Relaxed point defects in CuLiP2N4 (I-4)

Each is one defect in a periodic cell, named by the atoms that it adds and removes. Nearby atoms may have rearranged, and its site needn't be the most stable one. Unless it was free, the lattice is the bulk crystal's, which may come from another functional.

Cu in place of one N atom (Cu13Li12N47P24, charge +1, atomic moments summing to 0.8 μB), loosely relaxed in r2SCAN:
96
Lattice="4.4629 -4.4629 7.5512 -4.4629 4.4629 7.5512 -4.4629 -8.9257 0" pbc="T T T"
Cu -3.608 -7.728 1.117
P -2.21 -4.428 1.874
Li 0.019 -2.269 1.874
Li -4.85 -6.361 2.424
N -0.965 0.691 2.731
N -3.311 -5.176 2.842
N -1.092 -3.699 2.826
N -3.283 -9.871 3.006
Cu -2.25 -6.744 3.606
P -0.003 -4.48 3.769
P -4.425 -4.425 3.792
Cu -2.208 -2.243 3.777
P 0.052 -0.079 3.816
Cu -2.268 2.215 3.825
N -3.69 -7.841 4.711
N -5.175 -5.608 4.664
N -0.765 -5.596 4.69
N 0.74 -3.388 4.746
N -3.688 -3.35 4.753
N -0.758 -1.128 4.765
Li -2.205 -8.94 5.644
P -4.436 -6.717 5.649
P -0.006 -6.704 5.633
Li 2.193 -4.493 5.609
Li -6.661 -4.454 5.675
Li -2.21 -4.475 5.674
P 0.007 -2.259 5.686
P -4.44 -2.216 5.674
Li -2.214 -0.025 5.685
N -1.021 -11.863 6.623
N -5.56 -7.465 6.58
N -1.117 -7.451 6.581
N -3.339 -5.95 6.592
N 1.125 -5.964 6.572
N -1.101 -2.998 6.63
N -5.586 -2.941 6.597
N -3.319 -1.486 6.62
N 1.156 -1.508 6.601
N -3.313 2.942 6.602
Cu 0.016 -8.951 7.524
P -2.218 -6.693 7.53
P 2.226 -6.728 7.511
Cu 0.037 -4.478 7.545
P -6.722 -2.081 7.454
Cu -4.427 0.013 7.543
P -2.188 -11.146 7.553
Cu -4.439 -8.94 7.553
Cu -4.511 -4.45 7.556
P -2.217 -2.244 7.563
P -2.195 2.185 7.551
N 2.999 -5.628 8.45
N -1.463 -10.023 8.502
N -2.965 -7.799 8.488
N 1.475 -7.802 8.48
N -5.903 -5.662 8.515
N -1.463 -5.587 8.475
N -2.969 -3.358 8.496
N 1.554 -3.357 8.483
N -1.458 -1.137 8.504
N -5.914 -1.042 8.454
N -2.953 1.089 8.494
P -2.219 -8.899 9.436
Li 0.02 -6.689 9.414
P -2.204 -4.472 9.425
P 2.287 -4.498 9.397
Li -4.486 -2.249 9.396
Li 0.034 -2.241 9.413
P -2.214 -0.028 9.445
Li -4.42 -6.719 9.462
P -6.681 -4.631 9.547
N -3.318 -9.675 10.378
N -1.082 -8.172 10.381
N -3.31 -5.218 10.379
N 1.184 -5.213 10.367
N -5.555 -3.757 10.375
N -1.068 -3.73 10.361
N -3.344 -0.76 10.381
N -1.092 0.716 10.391
P -4.429 -8.934 11.327
Cu -2.191 -6.694 11.31
P -4.428 -4.47 11.312
P 0.048 -4.482 11.296
Cu -2.198 -2.236 11.307
Cu -2.194 2.093 11.408
N -5.212 -5.586 12.217
N -0.694 -5.581 12.242
N -3.707 -3.338 12.238
N -3.682 -7.812 12.258
N 0.791 -3.374 12.254
N -0.707 -1.124 12.286
Li -2.17 -4.401 13.059
P -4.407 -6.639 13.154
P 0.029 -2.277 13.201
N -3.277 -5.776 13.946
N -1.111 -3.013 14.122
Cu -0.21 -0.167 14.731

Cu in place of one N atom (Cu13Li12N47P24, charge -1, atomic moments summing to 0.5 μB), loosely relaxed in r2SCAN:
96
Lattice="4.4629 -4.4629 7.5512 -4.4629 4.4629 7.5512 -4.4629 -8.9257 0" pbc="T T T"
Cu -3.551 -7.696 1.208
P -2.208 -4.399 1.881
Li 0.034 -2.244 1.88
Li -4.786 -6.322 2.342
N -0.968 0.691 2.74
N -1.09 -3.668 2.842
N -3.307 -5.098 2.88
N -3.281 -9.93 3.079
Cu -2.361 -6.802 3.493
P -0.015 -4.473 3.783
P -4.439 -4.401 3.812
Cu -2.231 -2.231 3.801
P 0.066 -0.091 3.815
Cu -2.237 2.206 3.8
N -3.702 -7.847 4.735
N -5.188 -5.591 4.681
N -0.779 -5.597 4.682
N 0.723 -3.405 4.785
N -3.725 -3.322 4.789
N -0.777 -1.123 4.782
Li -2.21 -8.951 5.614
P -4.445 -6.714 5.648
P -0.02 -6.7 5.618
Li 2.237 -4.476 5.645
Li -2.232 -4.472 5.657
P -0.008 -2.256 5.692
P -4.483 -2.194 5.72
Li -2.226 -0.017 5.687
Li -6.699 -4.408 5.77
N -1.066 -11.861 6.586
N -5.56 -7.471 6.581
N -1.131 -7.443 6.573
N 1.112 -5.959 6.562
N -3.351 -5.941 6.594
N -1.123 -2.995 6.638
N -5.62 -2.899 6.643
N -3.328 -1.47 6.636
N 1.127 -1.502 6.617
N -3.298 2.912 6.585
P -2.187 -11.142 7.541
Cu 0.016 -8.943 7.515
P -2.23 -6.686 7.524
P 2.219 -6.712 7.505
Cu 0.038 -4.47 7.546
P -6.841 -2.062 7.513
Cu -4.449 -8.936 7.554
Cu -4.57 -4.43 7.577
P -2.235 -2.241 7.574
Cu -4.445 0.035 7.561
P -2.189 2.183 7.563
N 2.989 -5.619 8.443
N -5.924 -0.989 8.444
N -1.478 -10.003 8.485
N -2.973 -7.784 8.492
N 1.464 -7.774 8.484
N -1.468 -5.581 8.467
N -2.983 -3.358 8.506
N 1.553 -3.347 8.488
N -1.47 -1.143 8.518
N -2.961 1.077 8.49
N -5.89 -5.711 8.553
P -2.223 -8.892 9.432
Li 0.012 -6.682 9.415
P -2.211 -4.474 9.427
P 2.297 -4.491 9.398
Li -4.555 -2.255 9.39
Li 0.035 -2.237 9.416
Li -4.429 -6.717 9.484
P -6.75 -4.642 9.547
P -2.227 -0.025 9.453
N -3.318 -9.671 10.373
N -1.096 -8.158 10.383
N -3.288 -5.23 10.394
N 1.173 -5.209 10.361
N -5.539 -3.8 10.37
N -1.067 -3.731 10.352
N -3.356 -0.755 10.39
N -1.088 0.703 10.383
P -4.43 -8.936 11.331
Cu -2.19 -6.696 11.316
P -4.433 -4.485 11.311
P 0.045 -4.477 11.299
Cu -2.208 -2.237 11.308
Cu -2.167 2.041 11.429
N -5.212 -5.596 12.216
N 0.789 -3.364 12.241
N -3.713 -3.336 12.233
N -3.688 -7.817 12.26
N -0.703 -5.558 12.256
N -0.707 -1.135 12.264
Li -2.18 -4.392 13.062
P -4.417 -6.641 13.165
P 0.031 -2.265 13.204
N -3.289 -5.739 13.905
N -1.123 -2.994 14.109
Cu -0.093 -0.147 14.856

Cu in place of one N atom (Cu13Li12N47P24, charge -3, atomic moments summing to 0.6 μB), loosely relaxed in r2SCAN:
96
Lattice="4.4629 -4.4629 7.5512 -4.4629 4.4629 7.5512 -4.4629 -8.9257 0" pbc="T T T"
P -3.027 -6.553 0.377
Li 0.13 -2.181 1.828
P -2.214 -4.43 1.89
Li -4.52 -6.593 2.125
P -2.51 -8.274 2.305
N -1.048 -3.705 2.806
N -3.329 -9.665 2.916
N -3.322 -5.117 2.869
N -1.135 0.729 2.887
Cu -2.159 -2.21 3.734
P 0.028 -4.477 3.76
P -4.426 -4.421 3.789
P -0.005 -0.034 3.822
Cu -2.301 -6.579 3.872
N -3.601 -3.288 4.604
N -5.161 -5.601 4.677
N -0.699 -5.573 4.74
N 0.771 -3.368 4.72
N -3.711 -7.877 4.79
N -0.766 -1.153 4.752
Li -6.704 -4.48 5.484
Li -2.206 -8.942 5.636
P -4.467 -6.737 5.647
Li -2.224 -4.46 5.621
Li -2.271 -0.064 5.641
P 0.049 -6.702 5.675
Li 2.243 -4.459 5.656
P -4.452 -2.334 5.662
P 0.007 -2.265 5.666
N -5.443 -3.26 6.373
N -5.616 -7.557 6.46
N -1.146 -11.883 6.567
N -1.082 -7.444 6.617
N -3.303 -6.005 6.555
N 1.147 -5.924 6.62
N -1.102 -3.018 6.614
N -3.328 -1.526 6.605
N 1.109 -1.501 6.613
N -3.326 2.923 6.567
P -2.223 -11.153 7.549
P -6.617 -6.742 7.506
P -2.22 -6.712 7.542
Cu -4.249 -4.514 7.508
P -2.225 -2.256 7.546
Cu -0.008 0.009 7.531
Cu -0.001 -8.922 7.558
P 2.258 -6.679 7.562
Cu 0.016 -4.475 7.566
Cu -4.538 -0.109 7.575
Cu -6.505 -3.938 7.815
N -5.779 -5.735 8.332
N -2.971 1.049 8.424
N -1.521 -10.034 8.509
N -2.983 -7.807 8.494
N 1.489 -7.741 8.527
N -1.477 -5.602 8.499
N 3.022 -5.552 8.482
N -2.948 -3.356 8.519
N 1.508 -3.342 8.505
N -1.462 -1.157 8.493
N -6.082 -1.117 8.48
Li -4.595 -2.282 9.289
P 2.255 -4.464 9.447
Li 0.006 -2.252 9.442
P -2.242 -0.028 9.399
P -2.245 -8.92 9.452
Li -0.002 -6.705 9.469
Li -4.507 -6.636 9.456
P -2.225 -4.484 9.456
N -3.367 -9.677 10.385
N -1.132 -8.181 10.401
N -3.322 -5.207 10.42
N 1.118 -5.218 10.351
N -1.088 -3.74 10.377
N -3.343 -0.782 10.363
N -1.134 0.712 10.36
N -5.478 -3.588 10.576
Cu -2.232 2.23 11.221
Cu -2.226 -6.697 11.346
P 0.008 -4.505 11.328
Cu -2.227 -2.256 11.329
Cu 2.21 -2.229 11.332
P -0.031 -0.009 11.32
P -4.433 -4.439 11.37
N -3.766 -7.814 12.237
N -5.25 -5.585 12.203
N -0.706 -5.607 12.272
N 0.739 -3.375 12.257
N -0.753 -1.136 12.27
N -3.626 -3.371 12.353
P -4.494 -6.656 13.159
P 0.008 -2.261 13.213
Li -2.154 -4.532 13.269
N -3.4 -5.827 13.978
N -1.113 -2.984 14.167
Cu -4.388 -8.872 15.046

Cu in place of one P atom (Cu13Li12N48P23, charge -4), loosely relaxed in r2SCAN:
96
Lattice="4.4629 -4.4629 7.5512 -4.4629 4.4629 7.5512 -4.4629 -8.9257 0" pbc="T T T"
P -2.252 -4.456 1.896
Li -0.068 -2.258 1.88
Li -4.463 -6.695 2.041
N -3.38 -9.811 2.679
N -3.392 -5.144 2.8
N -1.122 -3.723 2.843
N -1.071 0.68 2.802
P -4.346 -8.971 3.74
P -4.579 -4.417 3.739
P -0.015 -4.468 3.795
Cu -2.231 -2.23 3.813
Cu 2.217 -2.22 3.766
Cu -2.383 -6.534 3.944
Cu -2.078 2.07 3.946
N -3.476 -8.002 4.54
N -5.45 -5.385 4.537
N -0.766 -5.58 4.719
N -3.74 -3.304 4.676
N -0.722 -1.157 4.678
N 0.741 -3.372 4.752
Li 2.25 -4.456 5.637
Li -2.287 -4.432 5.632
Li -2.178 -0.031 5.63
Li -2.239 -8.851 5.708
Cu -4.467 -6.692 5.66
P -0.018 -6.7 5.657
Li -6.687 -4.537 5.706
P -4.457 -2.241 5.673
P -0.006 -2.222 5.674
N -1.119 -11.898 6.608
N 1.137 -5.937 6.563
N -5.586 -2.97 6.622
N -1.114 -2.958 6.637
N -3.349 -1.505 6.637
N 1.121 -1.493 6.626
N -1.068 -7.414 6.656
N -3.138 -5.691 6.743
N -1.324 1.225 6.745
N -3.394 2.95 6.657
Cu -4.33 -8.795 7.374
Cu -4.596 -4.592 7.373
Cu 0.002 -8.926 7.529
P 2.232 -6.694 7.516
P -2.223 -11.143 7.569
P -2.19 -6.561 7.567
Cu 0.009 -4.452 7.573
P -6.701 -2.244 7.569
P -2.232 -2.232 7.604
Cu -4.47 -0.011 7.573
P -2.272 2.097 7.567
N -1.481 -10.034 8.504
N 1.508 -7.798 8.47
N -2.944 -7.747 8.456
N -5.98 -5.641 8.456
N 2.958 -5.589 8.469
N -7.442 -3.355 8.503
N 1.502 -3.342 8.51
N -5.962 -1.12 8.509
N -1.348 -5.568 8.631
N -2.943 -3.335 8.557
N -1.522 -1.127 8.557
N -3.115 1.107 8.632
Li -4.463 -6.695 9.28
P -2.229 -8.848 9.4
Li 0.065 -6.671 9.428
P -6.697 -4.541 9.4
P 2.253 -4.471 9.448
Li 0.016 -2.19 9.448
P -2.19 -4.456 9.464
Li -4.481 -2.274 9.451
P -2.275 -0.007 9.465
N -1.086 -8.04 10.233
N -3.368 -9.596 10.31
N -5.56 -3.794 10.313
N -3.318 -5.215 10.397
N 1.121 -5.204 10.391
N -1.095 -3.688 10.432
N -3.369 -0.775 10.433
N -1.148 0.752 10.4
P -4.446 -8.908 11.29
Cu -2.218 -6.703 11.318
P -4.48 -4.48 11.29
P 0.015 -4.458 11.344
Cu -2.231 -2.23 11.353
N -3.716 -7.807 12.27
N -5.208 -5.581 12.27
N -0.74 -5.552 12.302
N -3.746 -3.356 12.25
N 0.767 -3.345 12.268
N -0.715 -1.106 12.251
P -4.463 -6.695 13.209
Li -2.251 -4.47 13.188
P 0.019 -2.227 13.208
N -1.137 -2.989 14.113
N -3.345 -5.954 14.161
Cu -4.462 -8.924 15.078

Cu in place of one P atom (Cu13Li12N48P23, charge -3, atomic moments summing to 0.9 μB), relaxed in r2SCAN:
96
Lattice="4.4629 -4.4629 7.5512 -4.4629 4.4629 7.5512 -4.4629 -8.9257 0" pbc="T T T"
P -2.255 -4.459 1.906
Li -0.055 -2.257 1.883
Li -4.464 -6.694 1.997
N -3.371 -9.79 2.695
N -3.392 -5.157 2.824
N -1.12 -3.728 2.845
N -1.072 0.694 2.826
P -4.356 -8.977 3.757
P -0.008 -4.475 3.788
P -4.57 -4.413 3.758
Cu -2.231 -2.23 3.804
Cu 2.22 -2.224 3.766
Cu -6.561 -6.778 3.892
Cu -2.364 -6.614 3.884
N -3.495 -8.019 4.612
N -5.428 -5.373 4.611
N -0.754 -5.593 4.707
N 0.748 -3.377 4.746
N -3.738 -3.298 4.681
N -0.723 -1.164 4.682
Li 2.247 -4.458 5.647
Li -2.247 -4.416 5.6
Li -2.218 -0.048 5.598
Li -2.219 -8.897 5.723
Cu -4.463 -6.695 5.697
P -0.006 -6.702 5.654
Li -6.707 -4.492 5.721
P -4.462 -2.23 5.671
P -0.001 -2.234 5.672
N -1.122 -11.897 6.608
N -1.063 -7.426 6.646
N 1.137 -5.94 6.574
N -5.577 -2.964 6.628
N -1.117 -2.97 6.626
N -3.346 -1.495 6.628
N 1.111 -1.499 6.633
N -3.4 2.962 6.648
N -3.113 -5.71 6.673
N -1.35 1.247 6.67
Cu -4.43 -8.809 7.445
Cu -4.497 -4.576 7.449
Cu 0.009 -8.929 7.538
P 2.231 -6.694 7.531
P -2.179 -6.582 7.548
P -2.284 2.119 7.548
P -2.228 -11.147 7.569
Cu 0.011 -4.455 7.574
P -6.698 -2.241 7.568
P -2.231 -2.232 7.585
Cu -4.472 -0.007 7.572
N -2.956 -7.754 8.441
N -5.968 -5.635 8.441
N -1.485 -10.031 8.498
N 1.502 -7.799 8.485
N 2.963 -5.588 8.483
N -7.439 -3.357 8.497
N -2.958 -3.338 8.537
N 1.504 -3.342 8.517
N -5.965 -1.119 8.515
N -1.504 -1.123 8.535
N -1.372 -5.574 8.611
N -3.088 1.111 8.609
Li -4.462 -6.694 9.326
P -2.234 -8.856 9.396
Li 0.053 -6.672 9.436
P -6.692 -4.534 9.396
Li -4.479 -2.263 9.45
Li 0.015 -2.2 9.449
P -2.2 -4.459 9.457
P 2.256 -4.467 9.458
P -2.263 -0.004 9.457
N -3.364 -9.607 10.32
N -1.096 -8.062 10.251
N -5.565 -3.782 10.323
N -3.329 -5.216 10.388
N 1.119 -5.199 10.394
N -1.104 -3.692 10.416
N -3.359 -0.772 10.415
N -1.136 0.753 10.391
P -4.448 -8.91 11.297
Cu -2.221 -6.7 11.318
P -4.477 -4.478 11.298
P 0.008 -4.451 11.339
Cu -2.231 -2.23 11.344
N -3.715 -7.806 12.27
N -5.21 -5.581 12.27
N -0.746 -5.547 12.298
N -3.734 -3.36 12.252
N 0.755 -3.332 12.257
N -0.727 -1.101 12.253
P -4.463 -6.694 13.212
Li -2.249 -4.467 13.198
P 0.005 -2.224 13.206
N -1.137 -2.986 14.123
N -3.343 -5.955 14.161
Cu -0.009 0.006 15.087

P in place of one Li atom (Cu12Li11N48P25, charge +2), loosely relaxed in r2SCAN:
96
Lattice="4.4629 -4.4629 7.5512 -4.4629 4.4629 7.5512 -4.4629 -8.9257 0" pbc="T T T"
Cu -4.471 -8.775 0.131
Li 0.003 -2.237 1.85
P -4.842 -6.839 1.924
P -2.214 -4.423 1.89
N -3.365 -9.671 2.811
N -1.074 -3.68 2.8
N -1.186 0.719 2.802
N -3.27 -5.081 2.922
Cu -6.653 -6.697 3.737
Cu -2.314 -6.678 3.687
P -0.006 -4.468 3.762
P -4.449 -4.42 3.81
Cu -2.247 -2.241 3.753
Cu 2.223 -2.249 3.796
P 0.034 -0.041 3.809
N -3.745 -7.81 4.708
N -0.767 -5.584 4.695
N -5.203 -5.548 4.744
N -3.726 -3.301 4.741
N 0.727 -3.348 4.713
N -0.781 -1.111 4.697
Li -2.232 -8.917 5.645
P -0.02 -6.698 5.643
Li 2.192 -4.493 5.612
P -0.048 -2.249 5.641
P -4.475 -6.686 5.679
Li -2.249 -4.464 5.65
Li -6.695 -4.445 5.7
P -4.464 -2.19 5.681
Li -2.254 0 5.687
N -1.181 -11.914 6.561
N -1.127 -7.457 6.604
N -5.603 -7.441 6.587
N -3.35 -5.962 6.61
N 1.1 -5.953 6.587
N -1.146 -2.979 6.596
N -5.575 -2.95 6.601
N -3.348 -1.459 6.626
N 1.068 -1.474 6.577
N -3.367 2.999 6.649
P -2.233 -6.699 7.547
P 2.211 -6.711 7.513
Cu -0.065 -4.493 7.512
P 2.133 -2.283 7.469
P -6.68 -2.225 7.55
Cu -0.037 -8.949 7.571
Cu -4.471 -4.463 7.552
P -2.246 -2.228 7.56
Cu -4.473 0.007 7.565
Cu -0.029 0.012 7.558
P -2.237 2.218 7.562
N -7.333 -3.442 8.429
N -1.563 -10.116 8.514
N -2.981 -7.837 8.484
N 1.478 -7.804 8.478
N -5.913 -5.635 8.522
N -1.501 -5.594 8.503
N 2.956 -5.569 8.453
N 1.421 -3.366 8.466
N -2.99 -3.348 8.495
N -5.967 -1.118 8.515
N -1.482 -1.124 8.501
N -2.977 1.109 8.503
Li -0.026 -6.71 9.421
P -6.641 -4.505 9.443
P -2.248 -4.465 9.44
P 2.103 -4.537 9.368
Li -4.463 -2.235 9.448
Li -0.043 -2.222 9.449
P -2.232 -0.01 9.446
P -2.273 -8.893 9.485
Li -4.454 -6.715 9.463
N -3.353 -9.681 10.418
N -1.113 -8.192 10.381
N -3.357 -5.216 10.386
N 1.069 -5.227 10.381
N -5.586 -3.725 10.405
N -1.128 -3.712 10.38
N -3.348 -0.753 10.387
N -1.114 0.735 10.398
Cu -2.234 -6.686 11.344
P -4.46 -4.468 11.335
P -0.03 -4.442 11.335
Cu -2.238 -2.234 11.332
P -0.019 -0.001 11.356
N -3.719 -7.817 12.29
N -5.22 -5.58 12.273
N -0.758 -5.541 12.29
N -3.723 -3.358 12.277
N 0.768 -3.319 12.252
N -0.753 -1.11 12.298
P -4.477 -6.695 13.207
Li -2.255 -4.466 13.224
P 0.001 -2.222 13.23
N -1.122 -2.985 14.147
N -3.382 -5.974 14.195

P in place of one Li atom (Cu12Li11N48P25, charge +1, atomic moments summing to 0.7 μB), loosely relaxed in r2SCAN:
96
Lattice="4.4629 -4.4629 7.5512 -4.4629 4.4629 7.5512 -4.4629 -8.9257 0" pbc="T T T"
P -4.883 -6.792 1.839
Li 0.01 -2.228 1.848
P -2.204 -4.43 1.903
N -3.367 -9.663 2.802
N -1.056 -3.676 2.801
N -1.215 0.71 2.833
N -3.242 -5.084 2.944
Cu -2.255 -6.696 3.73
Cu -6.68 -6.668 3.779
P 0.003 -4.462 3.767
P -4.441 -4.429 3.802
Cu -2.242 -2.235 3.767
Cu 2.216 -2.228 3.777
P 0.011 -0.022 3.785
N -3.743 -7.802 4.691
N -0.752 -5.577 4.71
N -5.205 -5.542 4.742
N -3.724 -3.297 4.734
N 0.735 -3.347 4.721
N -0.776 -1.108 4.698
Li -2.242 -8.918 5.634
Li -2.251 -4.462 5.631
Li 2.194 -4.493 5.626
P -0.041 -2.24 5.639
P -4.474 -6.686 5.662
P -0.014 -6.699 5.651
Li -6.694 -4.449 5.711
P -4.466 -2.191 5.673
Li -2.25 0.004 5.665
N -1.192 -11.915 6.543
N -1.126 -7.459 6.612
N -5.595 -7.448 6.582
N -3.345 -5.959 6.597
N 1.101 -5.957 6.598
N -5.57 -2.952 6.595
N -1.148 -2.977 6.59
N -3.346 -1.455 6.616
N 1.068 -1.471 6.585
N -3.356 2.976 6.64
P -2.24 -6.696 7.546
P 2.213 -6.711 7.528
Cu -4.469 -4.466 7.543
Cu -0.058 -4.485 7.519
P 2.136 -2.289 7.478
Cu -0.032 0.008 7.548
Cu -0.031 -13.27 7.647
Cu -0.031 -8.949 7.575
P -6.676 -2.235 7.554
P -2.247 -2.226 7.552
Cu -4.471 0.004 7.568
P -2.228 2.212 7.56
N -7.311 -3.45 8.415
N -1.585 -10.102 8.521
N -2.992 -7.821 8.488
N 1.48 -7.809 8.492
N -5.904 -5.647 8.522
N -1.502 -5.59 8.498
N 2.95 -5.579 8.471
N 1.413 -3.372 8.469
N -2.992 -3.344 8.491
N -5.96 -1.118 8.514
N -1.484 -1.127 8.502
N -2.974 1.103 8.501
Li -0.023 -6.71 9.421
P -6.642 -4.503 9.433
P -2.249 -4.461 9.435
P 2.12 -4.528 9.392
Li -4.47 -2.234 9.446
P -2.233 -0.012 9.448
P -2.287 -8.886 9.489
Li -4.459 -6.714 9.471
Li -0.036 -2.223 9.45
N -3.37 -9.672 10.414
N -1.107 -8.193 10.37
N -3.352 -5.216 10.387
N 1.055 -5.233 10.379
N -5.573 -3.73 10.397
N -1.13 -3.708 10.376
N -3.345 -0.76 10.393
N -1.122 0.738 10.402
Cu -2.234 -6.7 11.336
P -4.457 -4.469 11.335
P -0.034 -4.448 11.333
Cu -2.236 -2.236 11.335
P -0.025 0 11.36
N -3.722 -7.817 12.291
N -5.214 -5.577 12.274
N -0.772 -5.545 12.287
N -3.718 -3.36 12.283
N 0.745 -3.336 12.261
N -0.755 -1.112 12.304
P -4.482 -6.699 13.215
Li -2.253 -4.472 13.242
P -0.001 -2.232 13.234
N -3.383 -5.976 14.199
N -1.124 -2.988 14.158

P in place of one Cu atom (Cu11Li12N48P25, charge +2), loosely relaxed in r2SCAN:
96
Lattice="4.4629 -4.4629 7.5512 -4.4629 4.4629 7.5512 -4.4629 -8.9257 0" pbc="T T T"
P -4.45 -8.577 0.191
P -2.258 -4.468 1.889
Li -0.057 -2.262 1.859
Li -4.535 -6.615 2.055
N -3.391 -9.664 2.773
N -3.359 -5.214 2.846
N -1.136 -3.718 2.819
N -1.157 0.722 2.832
Cu -2.25 -6.696 3.748
P -4.472 -4.458 3.784
P -0.021 -4.47 3.755
Cu -2.239 -2.238 3.789
Cu 2.214 -2.231 3.788
P -0.02 -0.01 3.778
N -3.725 -7.824 4.706
N -5.219 -5.593 4.704
N -0.774 -5.576 4.703
N 0.746 -3.362 4.703
N -3.723 -3.346 4.719
N -0.739 -1.125 4.726
P -0.039 -6.698 5.649
Li -6.663 -4.471 5.619
P -4.456 -2.216 5.647
Li -2.253 -0.001 5.648
Li -2.246 -8.925 5.672
P -4.468 -6.702 5.655
Li -2.243 -4.463 5.662
Li 2.16 -4.507 5.657
P 0.002 -2.257 5.658
N -5.586 -7.454 6.602
N -1.151 -7.453 6.591
N -3.361 -5.955 6.602
N 1.074 -5.969 6.602
N -5.578 -2.968 6.589
N -1.115 -2.979 6.607
N -3.345 -1.476 6.597
N 1.17 -1.534 6.592
N -3.324 2.972 6.575
N -0.951 -11.899 6.733
P -2.248 -6.7 7.549
Cu -4.463 -4.462 7.539
Cu -0.042 -4.48 7.543
P -2.236 -2.227 7.542
P -6.645 -2.144 7.481
Cu -4.463 0.017 7.532
P -2.235 2.213 7.539
Cu -0.064 -8.947 7.552
P 2.152 -6.738 7.564
P 2.203 -2.226 7.626
Cu 0.001 -0.011 7.558
N -7.467 -3.314 8.399
N -1.495 -10.053 8.544
N 1.415 -7.888 8.464
N -2.995 -7.821 8.493
N -5.964 -5.565 8.464
N -1.504 -5.59 8.5
N 1.473 -3.385 8.487
N -2.99 -3.339 8.48
N -5.941 -1.123 8.508
N -1.485 -1.109 8.482
N -2.985 1.129 8.498
N 2.803 -5.704 8.595
Li -4.471 -6.7 9.419
Li -0.021 -6.701 9.45
P -6.682 -4.496 9.443
P -2.253 -4.459 9.425
Li -4.452 -2.225 9.42
Li -0.034 -2.238 9.438
P -2.24 0 9.434
P -2.256 -8.912 9.468
P 2.157 -4.52 9.471
N -3.371 -9.678 10.403
N -1.133 -8.175 10.403
N -3.385 -5.205 10.362
N 1.052 -5.209 10.434
N -5.61 -3.701 10.357
N -1.154 -3.706 10.39
N -3.364 -0.747 10.366
N -1.122 0.751 10.383
Cu -2.245 -6.669 11.317
P -4.481 -4.448 11.304
P -0.053 -4.446 11.347
Cu 2.198 -2.264 11.33
Cu -2.241 -2.21 11.32
P -0.024 0.004 11.335
N -3.751 -3.343 12.248
N -3.704 -7.808 12.274
N -5.236 -5.577 12.259
N -0.78 -5.562 12.291
N 0.706 -3.326 12.278
N -0.778 -1.075 12.314
P -4.385 -6.632 13.157
Li -2.236 -4.4 13.165
P -0.043 -2.221 13.229
N -3.303 -5.875 14.106
N -1.148 -2.967 14.176

P in place of one Cu atom (Cu11Li12N48P25, charge +1, atomic moments summing to 0.6 μB), loosely relaxed in r2SCAN:
96
Lattice="4.4629 -4.4629 7.5512 -4.4629 4.4629 7.5512 -4.4629 -8.9257 0" pbc="T T T"
Li -0.039 -2.253 1.841
P -2.258 -4.464 1.899
Li -4.521 -6.646 2.011
N -3.394 -9.667 2.77
N -3.364 -5.211 2.849
N -1.132 -3.717 2.829
N -1.158 0.721 2.829
Cu -2.245 -6.693 3.768
P -4.473 -4.465 3.8
P -0.021 -4.466 3.771
Cu -2.251 -2.234 3.78
Cu 2.201 -2.223 3.77
P -0.027 -0.009 3.762
Cu -2.25 2.211 3.786
N -3.724 -7.825 4.692
N -5.215 -5.594 4.73
N -0.774 -5.569 4.721
N -3.721 -3.354 4.736
N 0.743 -3.354 4.718
N -0.749 -1.123 4.714
Li -2.247 0.003 5.639
Li -2.257 -8.914 5.657
P -4.46 -6.718 5.664
P -0.037 -6.698 5.655
Li -6.707 -4.489 5.661
Li -2.243 -4.463 5.676
Li 2.167 -4.501 5.653
P -4.461 -2.222 5.657
P -0.009 -2.239 5.66
N -3.274 2.856 6.542
N -5.536 -7.493 6.627
N -1.148 -7.456 6.599
N -3.349 -5.959 6.603
N 1.085 -5.975 6.603
N -5.59 -2.962 6.598
N -1.122 -2.973 6.606
N -3.349 -1.475 6.605
N 1.136 -1.496 6.596
N -1.025 -11.809 6.696
P 0.025 -13.004 7.53
Cu -4.477 -4.471 7.543
Cu -0.027 -4.472 7.541
P -2.239 -2.228 7.549
P -6.66 -2.148 7.502
P -2.22 2.178 7.53
Cu -0.051 -8.937 7.558
P -2.246 -6.701 7.556
P 2.175 -6.733 7.563
P 2.186 -2.19 7.619
Cu -4.463 0.007 7.551
Cu 0.013 -0.028 7.574
N -7.476 -3.279 8.447
N -1.508 -10.031 8.548
N 1.428 -7.871 8.476
N -2.99 -7.803 8.52
N -5.975 -5.573 8.458
N -1.5 -5.585 8.496
N 1.478 -3.366 8.484
N -2.997 -3.346 8.477
N -5.942 -1.112 8.511
N -1.486 -1.133 8.511
N -2.968 1.104 8.51
N 2.834 -5.685 8.575
Li -4.486 -6.7 9.43
Li -0.019 -6.707 9.441
P -6.706 -4.485 9.422
P -2.256 -4.462 9.422
Li -4.46 -2.222 9.424
P -2.255 -8.902 9.486
P 2.175 -4.509 9.457
Li -0.027 -2.241 9.47
P -2.239 -0.017 9.453
N -5.615 -3.7 10.34
N -3.368 -9.669 10.417
N -1.129 -8.172 10.42
N -3.389 -5.204 10.357
N 1.051 -5.223 10.397
N -1.157 -3.716 10.385
N -3.366 -0.755 10.388
N -1.129 0.739 10.402
Cu -2.253 -6.671 11.323
P -0.049 -4.469 11.326
P -4.488 -4.435 11.288
Cu -2.229 -2.217 11.337
P -0.021 0.003 11.35
N -5.246 -5.55 12.239
N 0.703 -3.361 12.249
N -3.754 -3.338 12.243
N -3.726 -7.784 12.27
N -0.777 -5.58 12.28
N -0.75 -1.089 12.333
P -4.413 -6.603 13.151
Li -2.234 -4.41 13.16
P -0.008 -2.261 13.229
N -3.315 -5.873 14.113
N -1.139 -2.985 14.175
